Relaxed structures from a DFT study of Cl substituting for Al at the coincidence interface of Al-terminated θ-CuAl2(001) with O-terminated α-quartz SiO2(0001)

They can include metastable forms and reference structures, such as a clean host or a free molecule. Learned potentials proposed many of the starting structures, and made any amorphous part.

A periodic cell (Al63ClCu32), relaxed in r2SCAN:
96
Lattice="12.0028 0 0 0 12.0028 0 0 0 9.5995" pbc="T T T"
Al 8.064 0.964 0
Al 3.984 5.024 0.008
Al 2.049 6.962 0.009
Al 6.982 9.958 -0.001
Al 9.992 11.041 0
Cl 0.4 3.37 1
Cu 3.202 2.972 1.214
Cu 9.017 3.021 1.2
Cu 6.023 6.011 1.201
Cu -0.001 6.174 1.215
Cu 3.035 9.002 1.203
Cu 9.024 9.02 1.202
Cu 0.047 11.991 1.199
Cu 6.051 11.997 1.202
Al 4.046 0.929 2.422
Al 9.969 0.941 2.433
Al 7.011 2.043 2.412
Al 5.141 3.974 2.443
Al 8.045 5.078 2.394
Al 9.961 7.017 2.428
Al 4.084 7.058 2.426
Al 1.006 8.109 2.449
Al 6.99 8.065 2.407
Al 5.096 9.967 2.407
Al 11.07 9.983 2.407
Al 2.104 11.021 2.403
Al 8.082 11.053 2.406
Al 1.341 1.739 2.461
Al 10.768 4.314 2.461
Al 2.225 5.193 2.518
Cu 0.044 0.033 3.607
Cu 6.062 0.011 3.607
Cu 3.063 3.036 3.609
Cu 9.064 3.019 3.609
Cu 0.066 6.033 3.612
Cu 6.059 6.027 3.62
Cu 3.055 9.031 3.621
Cu 9.041 9.033 3.608
Al 8.098 0.979 4.8
Al 5.104 2.057 4.804
Al 11.14 2.111 4.819
Al 1.034 4.003 4.811
Al 6.998 3.969 4.808
Al 4.009 5.062 4.826
Al 2.09 6.98 4.832
Al 8.069 7.003 4.819
Al 5.111 8.08 4.829
Al 11.091 8.073 4.809
Al 0.998 9.973 4.811
Al 7.002 9.977 4.801
Al 4.03 11.046 4.817
Al 10.006 11.073 4.799
Al 2.143 0.944 4.912
Al 9.976 5.122 4.915
Cu 0.057 0.024 5.997
Cu 6.058 0.011 6
Cu 3.065 3.027 6.021
Cu 9.054 3.033 5.998
Cu 0.056 6.037 6.023
Cu 6.027 6.017 6.009
Cu 3.048 9.002 6.011
Cu 9.04 9.029 6
Al 9.976 0.948 7.106
Al 4.028 0.947 7.194
Al 1.014 2.081 7.199
Al 7.02 2.051 7.188
Al 5.106 3.952 7.204
Al 11.111 3.989 7.204
Al 8.065 5.065 7.208
Al 3.946 6.921 7.199
Al 9.98 7.002 7.197
Al 0.979 8.075 7.205
Al 6.987 8.058 7.199
Al 5.092 9.958 7.197
Al 11.082 9.993 7.19
Al 2.088 11.042 7.205
Al 8.077 11.054 7.184
Al 2.003 4.978 7.34
Cu 0.054 0.029 8.394
Cu 3.096 2.954 8.416
Cu 9.055 3.03 8.394
Cu 6.002 6.007 8.398
Cu 11.984 6.067 8.418
Cu 3.034 8.977 8.399
Cu 9.021 9.039 8.392
Cu 6.063 11.996 8.392
Al 2.183 0.872 9.532
Al 9.904 5.157 9.536
Al 10.85 1.823 9.55
Al 5.154 2.029 9.58
Al 6.997 3.987 9.594
Al 8.017 7.013 9.592
Al 5.077 8.05 9.589
Al 11.059 8.123 9.572
Al 1.012 9.973 9.593
Al 4.044 10.994 9.592

A periodic cell (Al59ClCu30O60Si25), relaxed in r2SCAN with the first 33 atoms held:
175
Lattice="6.0007 6.0007 0 -12.0015 6.0007 0 0.1169 0.6609 22.6178" pbc="T T T"
Al 0.619 3.66 0.053
Al -5.55 5.508 0.087
Al 3.239 3.536 0.199
Al -7.924 4.222 0.271
Cu -5.971 8.107 0.367
Cu 0.267 1.267 0.821
Al 4.254 6.035 0.824
Al -0.19 6.169 0.822
Cu -5.81 2.96 0.87
Al -7.875 6.956 1.012
Cu -3.74 4.125 1.244
Al -4.161 9.247 1.242
Si 0.973 8.276 19.82
Si -8.948 5.575 20.029
Si -3.844 6.82 20.084
Si -0.735 3.488 20.204
Si -7.188 10.127 20.227
O -0.461 8.734 20.315
O -10.153 6.341 20.795
O -2.442 6.659 20.939
O -5.091 6.608 21.023
O 2.003 7.923 21.016
O -8.457 9.69 21.11
O -2.273 10.514 21.092
O 0.512 3.317 21.195
O -2.027 3.926 21.155
Al -1.923 8.589 21.187
O -5.868 10.186 21.176
Cu -9.641 8.009 22.038
Al -5.25 11.638 22.083
Al -3.192 2.905 22.272
Al -2.028 5.475 22.258
Cu 2.129 6.307 22.436
Cu -2.002 7.808 1.079
Cu -9.87 5.682 1.408
Cu -1.141 3.593 1.748
Cu -4.19 6.75 1.753
Cu 1.936 7.032 1.817
Cu -7.162 9.684 1.967
Al -2.225 5.655 2.862
Al 0.85 4.79 2.997
Al -5.193 4.77 3.081
Al -6.12 7.686 3.102
Al -0.205 7.698 3.117
Al -0.262 1.639 3.162
Al 2.753 2.852 3.236
Al -3.191 2.841 3.268
Al -8.072 5.742 3.288
Al -2.998 8.566 3.327
Al 3.806 5.634 3.35
Al -5.039 10.506 3.388
Cu -7.081 3.717 4.207
Cu -1.103 3.737 4.247
Cu -10.176 6.699 4.167
Cu -4.13 6.682 4.326
Cu 1.838 6.737 4.299
Cu -7.133 9.669 4.436
Al -2.069 1.672 5.504
Al 0.925 2.703 5.491
Al -5.051 2.793 5.471
Al -3.121 4.706 5.47
Al -0.156 5.748 5.463
Al -6.151 5.78 5.459
Al -8.134 7.657 5.532
Al -3.182 10.611 5.502
Al -2.051 7.598 5.574
Al -5.095 8.718 5.602
Al -6.208 11.765 5.552
Al 2.761 4.624 5.65
Cu -1.088 3.722 6.642
Cu -1.109 9.708 6.56
Cu -10.132 6.649 6.679
Cu 1.9 6.722 6.75
Cu -4.112 6.726 6.759
Cu -7.201 9.698 6.867
Al -7.918 5.804 7.667
Al -3.122 2.774 7.783
Al -5.027 4.686 7.765
Al -0.168 7.617 7.777
Al 0.874 4.764 7.927
Al -5.137 10.591 7.851
Al -0.051 1.651 7.979
Al -2.165 5.69 7.98
Al 3.914 5.808 7.993
Al -9.241 8.668 8.04
Al -3.055 8.654 8.027
Al -6.056 7.792 8.054
Cu -0.966 9.668 8.838
Cu -1.167 3.671 9.007
Cu -9.987 6.34 9.08
Cu -4.163 6.681 9.262
Cu 1.907 6.944 9.26
Cu -7.217 9.752 9.404
Al -7.919 7.295 10.049
Al -8.537 4.636 10.208
Al -5.92 5.327 10.277
Al 0.737 3.88 10.432
Al 0.291 8.443 10.393
Al -2.484 2.386 10.551
Al -5.511 11.038 10.573
Al 3.343 5.524 10.735
Al -1.678 5.113 10.841
Al -5.525 8.067 10.899
Al -10.399 7.649 11.03
O -5.365 3.919 11.53
Cl -1.529 7.295 11.458
O -4.865 9.658 11.633
O 4.133 7.072 11.696
O -8.756 7.551 11.75
O -2.78 3.912 11.755
O -0.13 4.832 11.811
O -11.418 6.382 11.901
O -2.405 10.181 11.9
O 2.371 5.206 12.159
O -6.264 7.638 12.468
Si -4.165 4.131 12.63
Si -0.714 0.775 12.832
Si -3.641 9.668 12.761
Si 0.986 5.299 12.935
Si -7.75 7.742 13.029
O -4.241 5.628 13.203
O -3.52 8.183 13.385
O 0.56 6.737 13.567
O -0.433 2.087 13.692
O -8.11 9.168 13.698
O -4.233 3.034 13.799
O 5.027 5.512 13.771
O -3.934 10.707 13.961
O 1.026 4.22 14.137
O -8.081 6.624 14.129
Si -3.846 6.841 14.214
Si 1.057 7.844 14.647
Si -7.441 10.251 14.672
Si 0.017 3.17 14.812
Si -8.916 5.517 14.924
O -2.522 6.337 15.001
O -1.297 3.972 15.271
O -5.021 7.143 15.278
O -7.84 4.483 15.518
O -0.126 8.488 15.546
O -6.225 9.526 15.461
O 2.139 7.11 15.579
O 3.511 4.803 15.745
O 0.756 2.436 16.028
Si -1.998 5.209 16.039
O -9.834 6.189 16.055
Si -5.669 8.24 16.274
Si 2.728 5.954 16.547
Si -0.895 9.592 16.457
O -3.245 4.528 16.796
O -0.949 5.952 17.013
Si -10.502 7.343 16.955
O -6.853 7.467 17.071
O -5.83 4.545 17.219
O 1.542 5.164 17.321
O -4.525 8.787 17.28
O 3.757 6.75 17.491
O -1.896 8.893 17.54
O -9.33 8.057 17.822
Si -4.378 4.636 17.934
O -11.623 6.666 17.895
Si 0.225 5.702 18.104
Si -3.322 9.212 18.237
Si -7.808 7.811 18.341
Si 4.926 6.797 18.594
O -4.066 6.048 18.685
O -3.441 10.741 18.719
O 0.732 7.042 18.804
O -4.259 3.446 18.991
O -7.101 9.117 18.967
O -0.394 4.668 19.16
O -1.157 2.189 19.382
O -7.858 6.638 19.46
O 4.657 5.625 19.645
O -3.413 8.387 19.677

A periodic cell (Al59ClCu30O60Si25), relaxed in r2SCAN with the first 33 atoms held:
175
Lattice="6.0007 6.0007 0 -12.0015 6.0007 0 0.1169 0.6609 22.6178" pbc="T T T"
Al 0.619 3.66 0.053
Al -5.55 5.508 0.087
Al 3.239 3.536 0.199
Al -7.924 4.222 0.271
Cu -5.971 8.107 0.367
Cu 0.267 1.267 0.821
Al 4.254 6.035 0.824
Al -0.19 6.169 0.822
Cu -5.81 2.96 0.87
Al -7.875 6.956 1.012
Cu -3.74 4.125 1.244
Al -4.161 9.247 1.242
Si 0.973 8.276 19.82
Si -8.948 5.575 20.029
Si -3.844 6.82 20.084
Si -0.735 3.488 20.204
Si -7.188 10.127 20.227
O -0.461 8.734 20.315
O -10.153 6.341 20.795
O -2.442 6.659 20.939
O -5.091 6.608 21.023
O 2.003 7.923 21.016
O -8.457 9.69 21.11
O -2.273 10.514 21.092
O 0.512 3.317 21.195
O -2.027 3.926 21.155
Al -1.923 8.589 21.187
O -5.868 10.186 21.176
Cu -9.641 8.009 22.038
Al -5.25 11.638 22.083
Al -3.192 2.905 22.272
Al -2.028 5.475 22.258
Cu 2.129 6.307 22.436
Cu -2 7.807 1.08
Cu -9.868 5.683 1.422
Cu -1.132 3.598 1.746
Cu -4.183 6.749 1.754
Cu 1.954 7.047 1.795
Cu -7.143 9.679 1.96
Al -2.214 5.649 2.865
Al 0.875 4.786 2.978
Al -5.189 4.777 3.08
Al -6.114 7.666 3.111
Al -0.181 7.696 3.107
Al -0.252 1.627 3.154
Al -9.226 8.829 3.204
Al -3.165 2.848 3.255
Al 3.834 5.619 3.345
Al -8.046 5.721 3.282
Al -2.982 8.541 3.335
Al -5.027 10.476 3.396
Cu -10.163 6.676 4.129
Cu -7.059 3.705 4.214
Cu -1.074 3.731 4.246
Cu 1.865 6.738 4.254
Cu -4.11 6.657 4.354
Cu -7.123 9.645 4.436
Al 0.968 2.681 5.448
Al -5.016 2.793 5.442
Al -0.101 5.725 5.444
Al -2.03 1.666 5.469
Al -3.072 4.685 5.511
Al -6.101 5.74 5.504
Al -8.117 7.614 5.495
Al -3.17 10.58 5.485
Al -6.196 11.718 5.541
Al 2.78 4.619 5.618
Al -2.035 7.554 5.575
Al -5.097 8.671 5.62
Cu -10.122 6.612 6.65
Cu -1.08 9.675 6.563
Cu -1 3.689 6.657
Cu 1.952 6.747 6.686
Cu -4.081 6.675 6.823
Cu -7.202 9.627 6.869
Al -7.926 5.777 7.638
Al -0.158 7.556 7.705
Al -0.13 1.511 7.848
Al -2.992 2.752 7.792
Al -4.957 4.612 7.868
Al 0.918 4.82 7.922
Al -3.107 8.696 7.904
Al -5.154 10.52 7.851
Al -2.071 5.642 8.008
Al -9.305 8.654 7.984
Al 3.816 5.665 8.068
Al -6.044 7.699 8.078
Cu -0.968 9.573 8.848
Cu -10.072 6.31 9.049
Cu -1.041 3.621 9.069
Cu 1.93 6.983 9.152
Cu -4.057 6.704 9.432
Cu -7.285 9.647 9.403
Al -7.979 7.268 10.017
Al -8.607 4.678 10.055
Al -5.981 5.311 10.289
Al -2.167 7.978 10.389
Al 0.412 8.416 10.399
Al -2.569 2.415 10.547
Al -5.669 10.975 10.58
Al -1.871 5.214 10.812
Al 3.076 5.616 10.809
Al -5.616 8.07 10.89
Cl 0.634 3.256 11.02
Al -10.425 7.384 11.024
O -2.538 9.566 11.526
O -5.46 3.916 11.575
O -2.916 3.867 11.678
O 4.034 7.079 11.693
O -5.012 9.659 11.716
O -8.843 7.519 11.788
O -11.548 6.32 11.924
O -0.768 5.381 12.116
O 1.974 5.541 12.131
O -6.34 7.622 12.455
Si -4.228 4.127 12.638
Si -3.687 9.532 12.681
Si 5.175 6.811 12.847
Si 0.591 5.549 12.932
Si -7.809 7.799 13.031
O -4.299 5.639 13.171
O -3.516 8.122 13.415
O -8.172 9.265 13.608
O -0.533 2.136 13.674
O 0.343 6.977 13.694
O -3.657 10.757 13.706
O 4.93 5.585 13.84
O -4.217 3.118 13.881
O 0.792 4.394 14.08
O -8.07 6.763 14.23
Si -3.851 6.771 14.235
Si 1.07 7.936 14.74
Si -7.494 10.266 14.672
Si -0.018 3.21 14.781
Si -8.848 5.532 14.884
O -2.525 6.231 14.975
O -5.003 7.115 15.31
O -6.239 9.485 15.359
O -1.313 3.85 15.491
O -7.773 4.51 15.491
O 2.189 7.084 15.521
O 0.913 2.422 15.834
O 3.497 4.74 15.818
O 0.004 8.581 15.77
O -9.897 6.064 15.981
Si -2.05 5.152 16.088
Si -5.691 8.239 16.25
Si 2.685 5.933 16.541
Si -0.9 9.664 16.545
O -3.37 4.525 16.77
Si -10.512 7.301 16.839
O -6.874 7.481 17.049
O -1.068 5.968 17.08
O 1.442 5.177 17.257
O -4.583 8.826 17.275
O -5.935 4.659 17.378
O 3.66 6.723 17.547
O -1.959 8.936 17.539
O -11.707 6.708 17.745
O -9.351 7.966 17.761
Si -4.429 4.66 17.968
Si 0.168 5.721 18.102
Si -3.381 9.231 18.246
Si -7.834 7.799 18.322
Si 4.901 6.803 18.564
O -4.041 6.065 18.685
O -3.493 10.758 18.732
O 0.722 7.047 18.799
O -4.267 3.456 19.002
O -7.156 9.117 18.957
O -0.396 4.68 19.18
O -1.144 2.19 19.368
O -7.859 6.631 19.449
O 4.719 5.626 19.632
O -3.437 8.395 19.68

A periodic cell (Al59ClCu30O60Si25), relaxed in r2SCAN with the first 33 atoms held:
175
Lattice="6.0007 6.0007 0 -12.0015 6.0007 0 0.1169 0.6609 22.6178" pbc="T T T"
Al 0.619 3.66 0.053
Al -5.55 5.508 0.087
Al 3.239 3.536 0.199
Al -7.924 4.222 0.271
Cu -5.971 8.107 0.367
Cu 0.267 1.267 0.821
Al 4.254 6.035 0.824
Al -0.19 6.169 0.822
Cu -5.81 2.96 0.87
Al -7.875 6.956 1.012
Cu -3.74 4.125 1.244
Al -4.161 9.247 1.242
Si 0.973 8.276 19.82
Si -8.948 5.575 20.029
Si -3.844 6.82 20.084
Si -0.735 3.488 20.204
Si -7.188 10.127 20.227
O -0.461 8.734 20.315
O -10.153 6.341 20.795
O -2.442 6.659 20.939
O -5.091 6.608 21.023
O 2.003 7.923 21.016
O -8.457 9.69 21.11
O -2.273 10.514 21.092
O 0.512 3.317 21.195
O -2.027 3.926 21.155
Al -1.923 8.589 21.187
O -5.868 10.186 21.176
Cu -9.641 8.009 22.038
Al -5.25 11.638 22.083
Al -3.192 2.905 22.272
Al -2.028 5.475 22.258
Cu 2.129 6.307 22.436
Cu -2.004 7.807 1.083
Cu -9.882 5.687 1.427
Cu -1.168 3.539 1.733
Cu -4.187 6.736 1.755
Cu 1.934 6.999 1.809
Cu -7.161 9.651 1.954
Al -2.231 5.619 2.879
Al 0.82 4.718 2.973
Al -5.217 4.747 3.077
Al -6.128 7.648 3.103
Al -0.22 7.665 3.107
Al -0.315 1.557 3.152
Al -9.264 8.786 3.199
Al -3.243 2.803 3.258
Al 3.773 5.564 3.326
Al -8.075 5.702 3.279
Al -3.026 8.524 3.34
Al -5.061 10.458 3.382
Cu -10.202 6.642 4.13
Cu -1.146 3.662 4.225
Cu -1.095 9.67 4.207
Cu -4.154 6.633 4.339
Cu 1.804 6.666 4.263
Cu -7.153 9.61 4.419
Al 0.892 2.633 5.446
Al -0.196 5.665 5.407
Al -2.115 1.589 5.467
Al -3.187 4.628 5.475
Al -6.158 5.698 5.484
Al -8.151 7.59 5.495
Al 0.925 8.703 5.477
Al -3.196 10.556 5.49
Al -6.223 11.7 5.54
Al 2.757 4.533 5.606
Al -2.071 7.525 5.567
Al -5.121 8.661 5.607
Cu -1.164 3.623 6.613
Cu -10.16 6.589 6.649
Cu -1.115 9.631 6.575
Cu 1.861 6.609 6.694
Cu -4.148 6.651 6.782
Cu -7.204 9.629 6.857
Al -7.949 5.735 7.629
Al 0.829 4.499 7.733
Al -0.213 7.454 7.731
Al -3.102 2.557 7.837
Al -4.997 4.57 7.832
Al 3.961 5.731 7.938
Al -3.085 8.653 7.924
Al -5.128 10.526 7.861
Al -0.039 1.646 7.986
Al -2.203 5.604 7.956
Al -6.115 7.697 8.043
Al -9.207 8.557 8.003
Cu -0.9 9.466 8.889
Cu -1.242 3.619 9.038
Cu -10.009 6.326 9.077
Cu 1.842 6.254 9.105
Cu -4.146 6.768 9.3
Cu -7.156 9.697 9.406
Al -8.518 4.627 10.073
Al -7.929 7.22 10.078
Al -5.934 5.301 10.307
Al 0.757 4.097 10.359
Al -2.102 7.875 10.397
Al -5.529 11.132 10.606
Al -2.508 2.569 10.73
Al 3.413 5.422 10.825
Cl 1.368 7.836 10.763
Al -5.524 8.18 10.82
Al -1.722 5.321 10.898
Al -10.39 7.812 10.975
O -2.469 9.481 11.528
O 4.131 7.112 11.654
O -4.939 9.758 11.712
O -2.821 4.06 11.789
O -5.5 4.467 11.778
O -0.111 5.023 11.764
O -8.763 7.594 11.761
O -11.406 6.545 11.867
O 2.417 5.323 12.272
O -6.246 7.626 12.349
Si -4.218 4.307 12.688
Si -3.615 9.613 12.682
Si -0.709 0.894 12.802
Si 0.979 5.413 12.947
Si -7.692 7.848 12.98
O -3.985 5.709 13.418
O -7.973 9.331 13.547
O -0.534 2.241 13.633
O 0.462 6.803 13.616
O -3.513 8.287 13.553
O -3.556 10.913 13.608
O -4.279 3.108 13.775
O 5.141 5.649 13.795
O 1.003 4.284 14.109
O -7.953 6.854 14.217
Si -3.789 6.942 14.39
Si 1.028 7.931 14.637
Si -7.389 10.364 14.626
Si -0.034 3.27 14.786
Si -8.807 5.656 14.842
O -1.312 4.12 15.258
O -2.494 6.579 15.272
O -5.069 7.194 15.328
O -7.826 4.599 15.534
O -6.213 9.606 15.455
O 2.118 7.179 15.563
O -0.138 8.568 15.564
O 3.504 4.878 15.658
O -9.912 6.223 15.87
O 0.687 2.469 15.978
Si -1.998 5.299 16.122
Si -5.718 8.304 16.296
Si 2.715 6.002 16.5
Si -0.912 9.661 16.466
O -3.252 4.545 16.806
Si -10.554 7.342 16.856
O -6.914 7.519 17.048
O -0.944 5.977 17.12
O -5.851 4.592 17.258
O 1.552 5.175 17.277
O -4.585 8.823 17.325
O 3.733 6.764 17.485
O -1.935 8.944 17.514
O -11.657 6.642 17.803
O -9.383 8.018 17.759
Si -4.387 4.649 17.943
Si 0.273 5.695 18.131
Si -3.349 9.23 18.244
Si -7.868 7.825 18.323
Si 4.923 6.796 18.566
O -4.062 6.062 18.685
O -3.465 10.758 18.724
O 0.794 7.027 18.827
O -4.268 3.456 18.996
O -7.164 9.13 18.953
O -0.338 4.663 19.186
O -1.131 2.19 19.361
O -7.881 6.653 19.445
O 4.682 5.627 19.632
O -3.408 8.392 19.68

A periodic cell (Al59ClCu30O60Si25), relaxed in r2SCAN with the first 33 atoms held:
175
Lattice="6.0007 6.0007 0 -12.0015 6.0007 0 0.1169 0.6609 22.6178" pbc="T T T"
Al 0.619 3.66 0.053
Al -5.55 5.508 0.087
Al 3.239 3.536 0.199
Al -7.924 4.222 0.271
Cu -5.971 8.107 0.367
Cu 0.267 1.267 0.821
Al 4.254 6.035 0.824
Al -0.19 6.169 0.822
Cu -5.81 2.96 0.87
Al -7.875 6.956 1.012
Cu -3.74 4.125 1.244
Al -4.161 9.247 1.242
Si 0.973 8.276 19.82
Si -8.948 5.575 20.029
Si -3.844 6.82 20.084
Si -0.735 3.488 20.204
Si -7.188 10.127 20.227
O -0.461 8.734 20.315
O -10.153 6.341 20.795
O -2.442 6.659 20.939
O -5.091 6.608 21.023
O 2.003 7.923 21.016
O -8.457 9.69 21.11
O -2.273 10.514 21.092
O 0.512 3.317 21.195
O -2.027 3.926 21.155
Al -1.923 8.589 21.187
O -5.868 10.186 21.176
Cu -9.641 8.009 22.038
Al -5.25 11.638 22.083
Al -3.192 2.905 22.272
Al -2.028 5.475 22.258
Cu 2.129 6.307 22.436
Cu -2.005 7.811 1.096
Cu -9.867 5.68 1.401
Cu -1.143 3.638 1.745
Cu -4.206 6.763 1.773
Cu 1.935 7.065 1.804
Cu -7.14 9.698 1.951
Al -2.229 5.689 2.869
Al 0.859 4.817 2.989
Al -0.278 1.667 3.143
Al -5.183 4.802 3.123
Al -6.129 7.7 3.127
Al -0.202 7.738 3.118
Al 2.765 2.869 3.197
Al -3.191 2.87 3.268
Al -8.076 5.737 3.281
Al 3.813 5.655 3.339
Al -2.99 8.584 3.348
Al -5.034 10.517 3.385
Cu -10.183 6.722 4.129
Cu -1.107 3.777 4.234
Cu -7.079 3.744 4.254
Cu 1.839 6.774 4.278
Cu -4.145 6.731 4.384
Cu -7.129 9.689 4.426
Al 0.926 2.727 5.437
Al -0.178 5.812 5.426
Al -2.062 1.7 5.489
Al -5.053 2.83 5.478
Al -3.128 4.755 5.491
Al -6.152 5.811 5.519
Al -8.133 7.657 5.463
Al -3.176 10.647 5.518
Al -6.211 11.778 5.527
Al 2.783 4.647 5.609
Al -2.085 7.665 5.635
Al -5.104 8.752 5.653
Cu -1.095 3.755 6.616
Cu -10.151 6.66 6.647
Cu -1.112 9.754 6.64
Cu 1.913 6.752 6.702
Cu -4.132 6.759 6.87
Cu -7.196 9.706 6.872
Al -7.906 5.902 7.704
Al -0.153 7.685 7.747
Al -3.055 2.766 7.835
Al -4.982 4.644 7.809
Al 0.927 4.713 7.757
Al -9.23 8.654 7.824
Al -0.051 1.732 7.936
Al -2.069 5.784 7.898
Al -5.228 10.681 7.908
Al 3.926 5.83 7.961
Al -3.139 8.82 7.987
Al -6.048 7.854 8.183
Cu -1.076 3.8 9
Cu -7.049 3.855 8.978
Cu -9.943 6.373 9.039
Cu 1.93 6.879 9.198
Cu -3.918 6.788 9.512
Cu -7.283 9.802 9.5
Al -5.623 5.264 10.339
Al 0.446 8.426 10.341
Al 0.715 4.893 10.365
Al -8.886 8.138 10.365
Al -2.334 2.439 10.528
Al -2.137 8.257 10.474
Al -8.303 5.396 10.603
Al -5.394 11.103 10.62
Al -2.002 5.316 10.726
Al 3.373 5.611 10.759
Al -5.627 8.107 10.883
Cl 1.219 2.841 11.331
O -5.244 3.838 11.573
O -8.488 6.978 11.74
O 4.136 7.065 11.682
O -4.911 9.619 11.662
O -2.431 9.866 11.689
O -2.714 3.866 11.766
O -0.447 5.309 11.77
O 2.009 5.453 11.956
O -11.465 6.173 11.992
O -6.117 7.543 12.498
Si -4.064 4.05 12.687
Si -3.659 9.562 12.72
Si 5.299 6.681 12.829
Si 0.708 5.505 12.926
Si -7.612 7.524 13.033
O -4.185 5.555 13.233
O -3.408 8.092 13.336
O 0.389 6.909 13.647
O -8.125 8.986 13.565
O -0.486 1.981 13.746
O 4.776 5.454 13.748
O -4.123 3.005 13.901
O -3.771 10.673 13.865
O 0.797 4.317 14.007
O -7.852 6.49 14.234
Si -3.778 6.781 14.214
Si -7.537 10.114 14.587
Si 1.098 7.861 14.749
Si -0.019 3.139 14.763
Si -8.844 5.45 14.942
O -2.452 6.276 14.991
O -4.934 7.135 15.279
O -6.255 9.441 15.341
O -1.332 3.852 15.363
O 2.149 6.95 15.543
O -1.883 10.365 15.616
O 3.419 4.58 15.723
O 0.001 8.52 15.727
O 0.893 2.492 15.917
O -9.836 6.174 15.97
Si -1.99 5.149 16.062
Si -5.64 8.233 16.239
Si 2.748 5.81 16.53
Si -0.881 9.572 16.582
O -3.293 4.537 16.789
Si -10.46 7.364 16.873
O -0.927 5.901 17.013
O -6.789 7.457 17.077
O -4.513 8.846 17.23
O -5.88 4.603 17.322
O 1.562 5.108 17.381
O 3.819 6.621 17.419
O -1.88 8.84 17.638
O -11.599 6.732 17.823
O -9.276 8.031 17.755
Si -4.391 4.652 17.959
Si 0.241 5.692 18.12
Si -7.775 7.799 18.328
Si -3.336 9.211 18.251
Si 4.957 6.795 18.552
O -4.043 6.066 18.679
O -3.441 10.747 18.714
O 0.741 7.058 18.78
O -4.254 3.455 19.004
O -7.101 9.117 18.965
O -0.399 4.699 19.199
O -1.156 2.202 19.331
O -7.854 6.634 19.454
O 4.718 5.631 19.628
O -3.456 8.398 19.691
